Relaxed structures: P63/mmc MnTe(10-12) on P4/nmm BiOBr(001)

2 cells of MnTe(10-12) on 5 of BiOBr(001), with [1-210] along [100]; the film is strained by +1.3% and −4.5% in the plane and +1.4% along its normal. The learned potential PET-MAD placed the film on the substrate, for up to three pairs of terminations. DFT then relaxed up to 6 Å on each side of the interface, with the rest of the substrate held and the rest of the film rigid, and the same atoms of each slab alone.

The interface (30 Bi, 30 Br, 40 Mn, 30 O and 40 Te atoms), relaxed in r2SCAN+rVV10:
170
Lattice="3.9257 0 0 0 19.6285 0 0 0 61.44" pbc="T T F"
Br 1.959 0.004 6.705
Br 1.959 3.93 6.705
Br 1.959 7.856 6.705
Br 1.959 11.782 6.705
Br 1.959 15.707 6.705
Bi 3.92 1.962 8.298
Bi 3.92 5.888 8.298
Bi 3.92 9.813 8.298
Bi 3.92 13.739 8.298
Bi 3.92 17.665 8.298
O 3.923 0.003 9.54
O 1.96 1.964 9.539
O 3.923 3.929 9.54
O 1.96 5.89 9.539
O 3.923 7.854 9.54
O 1.96 9.815 9.539
O 3.923 11.78 9.54
O 1.96 13.741 9.539
O 3.923 15.706 9.54
O 1.96 17.667 9.539
Bi 1.96 0.003 10.785
Bi 1.96 3.929 10.785
Bi 1.96 7.854 10.785
Bi 1.96 11.78 10.785
Bi 1.96 15.706 10.785
Br 0 1.963 12.326
Br 0 5.889 12.326
Br 0 9.814 12.326
Br 0 13.74 12.326
Br 0 17.666 12.326
Br 1.963 0 14.879
Br 1.963 3.926 14.879
Br 1.963 7.851 14.879
Br 1.963 11.777 14.879
Br 1.963 15.703 14.879
Bi 0 1.963 16.427
Bi 0 5.889 16.427
Bi 0 9.814 16.427
Bi 0 13.74 16.427
Bi 0 17.666 16.427
O 0 0 17.675
O 1.963 1.963 17.675
O 0 3.926 17.675
O 1.963 5.889 17.675
O 0 7.851 17.675
O 1.963 9.814 17.675
O 0 11.777 17.675
O 1.963 13.74 17.675
O 0 15.703 17.675
O 1.963 17.666 17.675
Bi 1.963 0 18.924
Bi 1.963 3.926 18.924
Bi 1.963 7.851 18.924
Bi 1.963 11.777 18.924
Bi 1.963 15.703 18.924
Br 0 1.963 20.472
Br 0 5.889 20.472
Br 0 9.814 20.472
Br 0 13.74 20.472
Br 0 17.666 20.472
Br 1.963 0 23.025
Br 1.963 3.926 23.025
Br 1.963 7.851 23.025
Br 1.963 11.777 23.025
Br 1.963 15.703 23.025
Bi 0.001 5.885 24.485
Bi 0.002 9.827 24.541
Bi 0.001 1.957 24.557
Bi 0.001 13.748 24.617
Bi 0 17.663 24.634
O 0.007 3.935 25.739
O 1.964 5.888 25.718
O 0.001 7.844 25.723
O 1.963 1.942 25.793
O 1.967 9.834 25.774
O 3.921 11.797 25.838
O 1.967 13.748 25.87
O 3.92 15.699 25.902
O 1.962 17.652 25.883
O 0.004 19.626 25.852
Bi 1.969 3.954 26.982
Bi 1.963 7.826 26.968
Bi 1.966 0.039 27.093
Bi 1.959 11.743 27.069
Bi 1.958 15.696 27.127
Br 0.007 2.093 28.541
Br 0.005 5.897 28.549
Br 3.925 9.719 28.462
Br 0 17.694 28.706
Br 3.922 13.679 28.795
Te 1.971 0.611 31.337
Te 1.969 10.437 31.423
Mn 0.008 18.256 31.789
Mn 0.006 8.462 31.931
Mn 1.971 13.185 31.876
Te 1.971 16.084 31.903
Mn 1.972 3.327 32
Te 1.971 6.255 31.978
Te 0.008 13.025 33.792
Te 0.009 3.153 33.864
Mn 0.009 15.895 34.044
Mn 1.972 1.033 34.127
Mn 0.009 6.096 34.102
Mn 1.971 10.947 34.164
Te 0.009 18.705 34.623
Te 0.009 8.939 34.667
Te 1.972 5.825 36.219
Te 1.972 15.637 36.202
Mn 0.008 3.806 36.65
Mn 0.008 13.62 36.65
Mn 1.972 8.715 36.651
Mn 1.972 18.529 36.651
Te 1.972 1.78 37.045
Te 1.972 11.594 37.045
Te 0.009 8.486 38.707
Te 0.009 18.3 38.707
Mn 0.009 1.551 39.101
Mn 1.971 6.457 39.1
Mn 0.009 11.366 39.101
Mn 1.971 16.271 39.1
Te 0.009 4.431 39.494
Te 0.009 14.245 39.494
Te 1.972 1.323 41.156
Te 1.972 11.137 41.156
Mn 0.008 9.108 41.549
Mn 0.008 18.922 41.549
Mn 1.972 4.202 41.55
Mn 1.972 14.017 41.55
Te 1.972 7.082 41.944
Te 1.972 16.896 41.944
Te 0.009 3.974 43.606
Te 0.009 13.788 43.606
Mn 1.971 1.945 43.999
Mn 0.009 6.854 44
Mn 1.971 11.759 43.999
Mn 0.009 16.668 44
Te 0.009 9.733 44.393
Te 0.009 19.547 44.393
Te 1.972 6.625 46.055
Te 1.972 16.439 46.055
Mn 0.008 4.596 46.448
Mn 1.972 9.505 46.449
Mn 0.008 14.41 46.448
Mn 1.972 19.319 46.449
Te 1.972 2.57 46.843
Te 1.972 12.384 46.843
Te 0.009 9.275 48.505
Te 0.009 19.09 48.505
Mn 0.009 2.341 48.899
Mn 1.971 7.247 48.898
Mn 0.009 12.155 48.899
Mn 1.971 17.061 48.898
Te 0.009 5.221 49.292
Te 0.009 15.035 49.292
Te 1.974 2.112 51.021
Te 1.974 11.926 51.021
Mn 1.974 4.934 51.536
Mn 1.974 14.748 51.536
Mn 0.008 0.157 51.617
Mn 0.008 9.972 51.617
Te 1.972 7.834 51.81
Te 1.972 17.648 51.81
Te 0.013 4.688 53.774
Mn 0.007 7.554 53.752
Te 0.013 14.502 53.774
Mn 0.007 17.368 53.752
Mn 1.968 2.391 53.888
Mn 1.968 12.205 53.888
Te 0.008 0.488 54.562
Te 0.008 10.302 54.562

The strained slab of P63/mmc MnTe(10-12) alone (40 Mn and 40 Te atoms), relaxed in r2SCAN+rVV10:
80
Lattice="3.9257 0 0 0 19.6285 0 0 0 38.4" pbc="T T F"
Te 1.975 0.647 7.617
Te 1.971 10.462 7.618
Te 1.972 6.27 8.317
Mn 0.008 8.514 8.264
Te 1.974 16.084 8.316
Mn 0.012 18.328 8.263
Mn 1.974 3.352 8.39
Mn 1.972 13.166 8.391
Te 0.011 3.142 10.267
Te 0.009 12.956 10.268
Mn 1.974 1.023 10.415
Mn 1.972 10.838 10.417
Mn 0.009 6.082 10.455
Mn 0.011 15.897 10.454
Te 0.009 8.899 11.048
Te 0.011 18.713 11.048
Te 1.972 5.787 12.619
Te 1.973 15.602 12.619
Mn 0.009 3.752 13.104
Mn 1.973 8.66 13.105
Mn 0.009 13.566 13.104
Mn 1.973 18.474 13.105
Te 1.973 1.725 13.498
Te 1.973 11.54 13.498
Te 0.01 8.431 15.16
Te 0.01 18.246 15.16
Mn 0.01 1.497 15.554
Mn 1.972 6.403 15.553
Mn 0.01 11.311 15.554
Mn 1.972 16.217 15.553
Te 0.01 4.376 15.948
Te 0.01 14.191 15.948
Te 1.973 1.268 17.61
Te 1.973 11.082 17.61
Mn 1.973 4.148 18.004
Mn 0.009 9.054 18.003
Mn 1.973 13.962 18.004
Mn 0.009 18.868 18.003
Te 1.973 7.027 18.397
Te 1.973 16.842 18.397
Te 0.01 3.919 20.059
Te 0.01 13.733 20.059
Mn 1.972 1.89 20.452
Mn 0.01 6.799 20.453
Mn 1.972 11.705 20.452
Mn 0.01 16.613 20.453
Te 0.01 9.678 20.847
Te 0.01 19.493 20.847
Te 1.973 6.57 22.509
Te 1.973 16.384 22.509
Mn 0.009 4.541 22.902
Mn 1.973 9.45 22.903
Mn 0.009 14.356 22.902
Mn 1.973 19.264 22.903
Te 1.973 2.515 23.296
Te 1.973 12.329 23.296
Te 0.01 9.221 24.958
Te 0.01 19.035 24.958
Mn 0.01 2.287 25.352
Mn 1.972 7.192 25.351
Mn 0.01 12.101 25.352
Mn 1.972 17.007 25.351
Te 0.01 5.166 25.746
Te 0.01 14.98 25.746
Te 1.975 2.058 27.475
Te 1.975 11.872 27.475
Mn 1.975 4.88 27.99
Mn 1.975 14.694 27.99
Mn 0.009 0.103 28.07
Mn 0.009 9.917 28.07
Te 1.973 7.78 28.263
Te 1.973 17.594 28.263
Te 0.014 4.633 30.227
Mn 0.008 7.5 30.206
Te 0.014 14.447 30.227
Mn 0.008 17.314 30.206
Mn 1.969 2.336 30.342
Mn 1.969 12.151 30.342
Te 0.009 0.434 31.015
Te 0.009 10.248 31.015
